Relaxed structures: amorphous Fe53Co30B17

A learned potential made each cell by melting and quenching, and DFT then relaxed it at 0 K.

A cell of the glass, with its volume free (B17Co29Fe52), relaxed in r2SCAN:
98
Lattice="10.105 0 0 0 10.105 0 0 0 10.105" pbc="T T T"
Fe 4.389 4.188 0.036
Fe 0.088 2.893 0.265
Co 0.319 7.344 0.296
B 10.031 0.754 0.445
Fe 4.396 7.033 0.413
B 8.137 3.717 0.596
Co 1.63 4.856 0.568
B 2.299 6.72 0.563
Fe 5.162 1.75 0.668
Fe 2.039 0.519 0.938
Fe 8.043 1.522 0.892
Fe 9.457 5.259 0.991
Fe 8.183 7.496 1.06
Co 2.656 2.737 1.241
Fe 6.283 9.511 1.18
Co 6.389 3.529 1.493
B 5.397 5.351 1.462
Fe 2.483 8.361 1.796
B 4.504 8.57 1.943
Co 6.038 7.195 2.048
Co 0.007 9.204 1.99
Fe 3.32 5.373 2.077
B 8.086 9.696 2.063
Co 0.425 1.697 2.299
Fe 3.994 0.52 2.395
Fe 7.491 5.411 2.355
Fe 0.884 6.685 2.493
Co 4.426 3.036 2.656
Fe 8.625 3.21 2.671
Co 6.69 1.251 2.768
Fe 1.074 3.958 2.772
Fe 8.468 8.041 3.415
Co 1.702 10.063 3.442
Co 5.483 5.056 3.469
B 3.572 8.914 3.515
B 6.441 3.277 3.555
Fe 5.697 9.172 3.56
Fe 9.034 0.595 3.725
Co 2.539 2.157 3.746
Co 3.94 6.897 3.736
Fe 9.308 5.463 3.816
Co 6.586 7.054 4.397
B 0.033 7.234 4.447
Co 5.096 1.73 4.485
Fe 1.917 8.05 4.467
Co 1.495 5.512 4.561
Fe 3.559 4.331 4.695
Fe 7.557 2.101 4.807
Fe 9.761 3.035 4.839
Fe 7.42 4.67 4.962
B 1.635 3.419 5.067
Fe 3.53 0.185 5.171
Fe 7.255 9.55 5.285
Fe 9.846 9.114 5.437
Fe 1.152 1.128 5.5
Co 4.593 8.26 5.49
Co 5.251 5.814 5.797
Fe 8.415 7.117 5.835
Fe 5.719 3.334 6.068
B 8.948 1.087 6.159
Fe 3.076 6.501 6.209
Fe 3.12 2.563 6.312
Fe 0.625 6.896 6.418
B 4.777 1.355 6.459
Fe 9.465 4.98 6.499
Fe 2.034 9.008 6.716
Co 1.867 4.586 6.806
Fe 6.809 1.282 6.946
Fe 8.152 3.145 6.9
Co 6.42 7.526 6.957
B 0.051 0.238 7.124
Fe 0.494 2.706 7.316
Fe 5.315 9.629 7.317
Fe 4.323 4.525 7.526
Fe 8.085 9.277 7.543
Co 6.872 5.229 7.563
Co 3.15 0.627 7.697
B 1.986 7.243 7.89
Co 4.093 7.821 7.965
Co 0.201 8.456 8.16
Fe 4.761 2.119 8.364
Fe 8.889 1.393 8.556
Fe 0.662 5.645 8.627
B 5.229 6.212 8.57
Fe 8.573 6.823 8.561
Co 1.136 0.73 8.775
Co 8.892 4.246 8.846
Fe 2.392 3.29 8.861
Co 3.046 5.867 8.904
Fe 6.769 3.067 9.088
Fe 6.611 0.494 9.191
Fe 6.391 8.028 9.258
Co 2.328 8.42 9.421
B 3.197 1.517 9.656
Fe 4.25 9.733 9.828
Co 8.652 9.375 9.943
Fe 6.806 5.537 9.982
B 0.649 9.315 10.093

A cell of the glass, with its volume free (B17Co31Fe54), relaxed in r2SCAN:
102
Lattice="10.264 0 0 0 10.264 0 0 0 10.264" pbc="T T T"
Co 4.472 1.988 0.028
Fe 9.417 7.768 0.044
Fe 2.661 9.867 0.018
Fe 8.838 10.169 0.053
Fe 2.034 2.083 0.242
Fe 9.259 5.16 0.206
Fe 1.578 7.397 0.551
Fe 4.24 7.713 0.582
Fe 9.945 2.364 0.948
Fe 1.389 4.633 0.929
Fe 5.556 4.082 1.211
B 7.396 5.096 1.205
Fe 7.659 2.883 1.348
Co 6.557 8.981 1.383
Fe 3.504 5.644 1.547
B 4.387 9.542 1.532
Fe 0.599 0.019 1.557
B 0.045 6.094 1.817
Fe 3.463 3.235 1.877
Co 8.229 6.803 1.851
B 8.64 8.886 1.876
Fe 5.546 1.096 2.006
Fe 3.091 0.765 2.121
Fe 5.812 6.358 2.089
Co 8.078 0.586 2.18
Fe 9.335 4.217 2.402
B 1.714 6.524 2.432
Co 0.143 8.032 2.36
Fe 2.599 8.535 2.526
Fe 1.389 2.659 2.741
Fe 4.939 8.247 3.178
Co 7.253 4.942 3.389
Co 9.649 1.834 3.493
Fe 1.057 4.948 3.548
Co 7.072 2.491 3.63
Fe 4.882 4.198 3.614
Co 3.378 6.002 3.775
Fe 9.277 6.316 3.792
Fe 1.387 0.51 3.891
Fe 7.378 7.916 3.939
Fe 9.399 9.411 3.871
B 2.759 3.913 4.036
Co 6.385 10.251 3.974
Fe 3.652 2.036 4.127
B 8.173 0.783 4.307
Co 1.23 7.311 4.347
Fe 3.663 9.808 4.462
Fe 5.812 6.326 4.738
Fe 9.091 3.732 4.856
Fe 1.285 2.847 5.322
B 0.161 5.899 5.371
Co 6.145 3.807 5.509
Fe 3.326 7.496 5.517
Co 5.532 8.652 5.638
Fe 2.108 5.205 5.719
B 4.285 5.361 5.728
Co 8.037 5.692 5.724
Fe 1.319 9.185 5.702
Co 9.874 0.676 5.791
Fe 5.17 1.131 5.828
Fe 9.358 7.771 5.775
Fe 7.764 9.658 5.945
Co 2.59 0.943 6.034
Fe 7.526 1.841 5.956
Fe 3.7 3.352 6.443
B 4.99 6.826 6.565
Co 10.195 4.822 6.944
Fe 7.112 7.484 6.945
Co 1.092 7.203 6.952
Fe 3.785 9.326 7.043
Co 7.837 3.887 7.183
Fe 9.783 2.518 7.252
B 1.751 4.109 7.456
Fe 5.684 5.046 7.48
Fe 3.318 5.81 7.648
Co 6.052 10.167 7.611
Co 1.813 2.119 7.798
Fe 6.011 2.43 7.944
Fe 9.579 9.08 7.889
Co 8.228 0.78 7.978
Fe 1.655 9.88 7.969
Fe 3.858 1.204 8.218
Co 8.969 6.579 8.223
Co 5.215 7.734 8.306
B 9.091 4.475 8.584
Co 2.892 7.844 8.799
B 0.794 7.914 8.843
Fe 1.038 5.824 8.907
Co 7.44 8.868 8.945
Co 0.266 1.035 9.209
Co 0.546 3.545 9.194
Fe 3.123 3.924 9.189
Co 8.474 2.599 9.341
B 5.185 3.798 9.336
Co 7.126 4.58 9.434
Fe 4.866 5.774 9.701
Fe 5.046 9.675 9.73
B 0.567 9.331 9.802
B 2.86 5.994 9.861
B 6.381 2.753 10.009
Fe 6.93 6.892 10.042
Co 6.79 0.857 10.083

A cell of the glass, with its volume free (B17Co29Fe52), relaxed in r2SCAN:
98
Lattice="10.1 0 0 0 10.1 0 0 0 10.1" pbc="T T T"
Co 9.962 1.841 0.011
Fe 5.232 7.852 0.177
Fe 4.154 0.58 0.29
Fe 6.593 0.033 0.427
B 5.544 2.224 0.398
Co 2.758 7.062 0.469
Co 8.879 4.371 0.674
Fe 1.541 9.954 0.673
Co 7.575 2.273 0.796
Fe 9.012 6.942 0.825
Co 2.183 2.181 0.896
B 7.317 8.209 1.004
Fe 9.09 9.651 0.953
Fe 0.92 5.553 1.121
Fe 3.005 4.405 1.208
B 0.644 3.417 1.285
Fe 6.766 6.144 1.303
B 4.078 2.441 1.39
Fe 5.51 3.954 1.716
Co 4.512 6.312 2.105
Fe 3.29 8.719 2.061
Fe 0.742 7.894 2.174
Fe 5.612 1.359 2.339
Fe 0.305 1.452 2.326
Fe 5.871 8.75 2.405
B 7.385 4.631 2.635
Fe 2.953 0.943 2.689
Fe 7.907 0.898 2.724
Co 9.174 3.34 2.707
B 1.347 9.797 2.776
Fe 8.15 8.052 2.92
B 7.086 2.948 2.95
Fe 9.117 5.83 2.99
Co 1.677 3.635 3.086
B 3.727 4.664 3.107
Fe 2.218 6.253 3.225
Fe 4.049 2.698 3.645
Co 9.678 9.576 3.687
Co 6.483 6.444 3.778
Co 4.316 7.844 4.006
Fe 4.787 10.074 4.142
Fe 5.676 4.324 4.24
B 4.259 5.905 4.18
Fe 2.235 9.095 4.484
Fe 1.102 1.188 4.64
Fe 0.402 7.398 4.577
Fe 6.272 2.023 4.697
Fe 8.036 4.188 4.664
Co 8.939 1.797 4.75
B 2.307 2.769 4.836
Fe 7.449 9.873 4.814
B 9.489 5.694 4.974
Fe 0.393 3.719 5.124
Co 3.031 4.539 5.109
Co 8.231 7.496 5.305
Co 3.432 1.204 5.468
B 7.039 5.82 5.653
Fe 2.974 6.918 5.658
Fe 5.898 8.094 5.674
Fe 9.766 9.608 5.984
Fe 5.027 5.694 6.126
B 1.322 8.159 6.237
Fe 1.037 5.748 6.277
Co 5.634 0.462 6.367
B 8.853 3.315 6.429
Co 3.743 8.982 6.462
Fe 4.666 3.065 6.57
Fe 7.597 1.684 6.692
Co 1.816 0.067 6.848
Co 8.794 5.356 6.802
Fe 2.123 2.786 6.927
Fe 6.793 4.103 6.97
Fe 7.636 9.292 7.164
Fe 10.095 1.77 7.281
B 0.253 3.961 7.326
Co 9.651 7.592 7.408
Fe 6.792 6.894 7.521
Fe 3.026 4.989 7.627
Co 3.883 1.013 7.829
B 5.091 4.813 7.999
Co 4.362 7.066 7.981
Fe 1.988 7.32 7.967
Co 5.511 9.215 8.329
Co 0.179 9.722 8.548
Fe 6.069 1.678 8.564
Fe 8.626 3.324 8.597
Fe 0.231 5.692 8.813
Fe 8.283 0.778 8.894
Co 1.9 1.289 8.886
Fe 7.956 5.731 9.099
Fe 3.103 9.043 9.082
Fe 3.84 3.089 9.235
Co 8.014 8.303 9.215
Co 1.213 3.649 9.26
Fe 6.346 3.99 9.497
B 2.344 5.401 9.492
Co 4.542 5.507 9.822
Co 0.634 7.939 9.846

A cell of the glass, with its volume free (B17Co31Fe54), relaxed in r2SCAN:
102
Lattice="10.2482 0 0 0 10.2482 0 0 0 10.2482" pbc="T T T"
Co 10.215 5.726 0.189
Fe 7.146 0.972 0.393
Fe 9.789 1.779 0.498
Co 8.006 3.658 0.521
Fe 4 6.129 0.47
Co 0.744 9.843 0.454
Fe 4.968 9.966 0.525
Fe 7.1 8.461 0.722
Fe 9.527 8.024 0.986
Fe 8.084 6.038 1.134
Co 5.819 4.595 1.185
Fe 1.971 4.818 1.373
Fe 4.703 1.98 1.537
Fe 1.745 7.308 1.548
Fe 1.688 2.259 1.647
B 3.955 4.056 1.597
Fe 9.895 4.027 1.722
Fe 8.832 10.216 1.934
Fe 4.29 8.192 1.992
Co 2.595 10.065 2.001
B 0.52 0.601 2.308
Fe 7.117 2.464 2.265
Co 6.524 10.033 2.406
Fe 6.139 6.536 2.67
B 4.537 10.236 2.654
Co 3.877 5.744 2.783
Fe 9.952 6.281 2.809
Co 8.108 8.108 2.913
Co 7.636 4.681 2.998
Co 0.572 8.855 3.04
Fe 9.545 2.219 3.14
B 3.56 1.336 3.198
Co 3.156 3.253 3.194
B 1.895 5.821 3.18
B 7.819 0.916 3.549
Co 0.97 3.979 3.679
Fe 5.37 3.99 3.686
Fe 5.685 1.35 3.906
Fe 1.603 1.296 4.01
Fe 2.811 7.691 3.971
Fe 5.446 8.687 4.068
Fe 9.633 0.218 4.494
Fe 9.23 4.727 4.643
Fe 3.517 10.043 4.57
Co 0.96 6.543 4.792
Co 7.8 2.451 4.897
Fe 2.95 4.92 4.85
Co 7.099 7.031 4.896
Fe 9.332 7.884 4.945
Fe 7.468 9.683 5.023
Fe 4.809 6.559 5.219
Fe 3.879 2.234 5.288
B 1.995 3.082 5.31
B 5.875 2.849 5.399
Co 1.19 9.204 5.399
Fe 7.006 4.706 5.54
Fe 0.081 2.401 5.635
Co 0.813 4.702 6.133
Fe 5.949 0.907 6.232
Fe 4.746 4.344 6.295
Co 3.188 8.579 6.447
B 4.005 0.331 6.489
B 0.237 0.478 6.507
Fe 5.575 8.749 6.504
Fe 2.141 1.243 6.58
Co 8.835 6.232 6.64
B 7.642 8.01 6.692
Fe 8.488 1.133 6.813
Co 2.87 6.185 6.778
Co 0.779 7.253 7.019
Co 9.41 9.064 7.037
Fe 8.976 3.678 7.07
Fe 6.404 6.368 7.308
B 7.416 9.668 7.25
Fe 6.553 3.065 7.381
Fe 2.554 3.825 7.355
Co 4.241 2.017 7.842
Fe 1.399 9.652 8.088
Co 0.164 5.21 8.232
B 2.419 7.778 8.189
Fe 4.389 7.229 8.285
Co 0.277 1.459 8.41
B 2.236 2.159 8.432
Co 6.369 0.694 8.492
Fe 4.106 9.817 8.453
Fe 4.789 4.82 8.602
Co 6.441 8.582 8.741
Fe 7.831 4.888 8.754
Co 8.231 2.192 8.88
Co 8.508 7.239 8.956
Co 2.27 5.836 9.166
Fe 0.596 7.759 9.302
Fe 8.856 9.801 9.325
B 9.539 3.64 9.362
B 4.725 1.404 9.701
Fe 6.012 2.981 9.699
Fe 1.246 3.475 9.712
Fe 6.272 6.372 9.882
Fe 2.652 0.926 9.962
Co 3.537 3.332 9.974
B 4.982 8.02 10.137
Fe 2.914 8.483 10.092
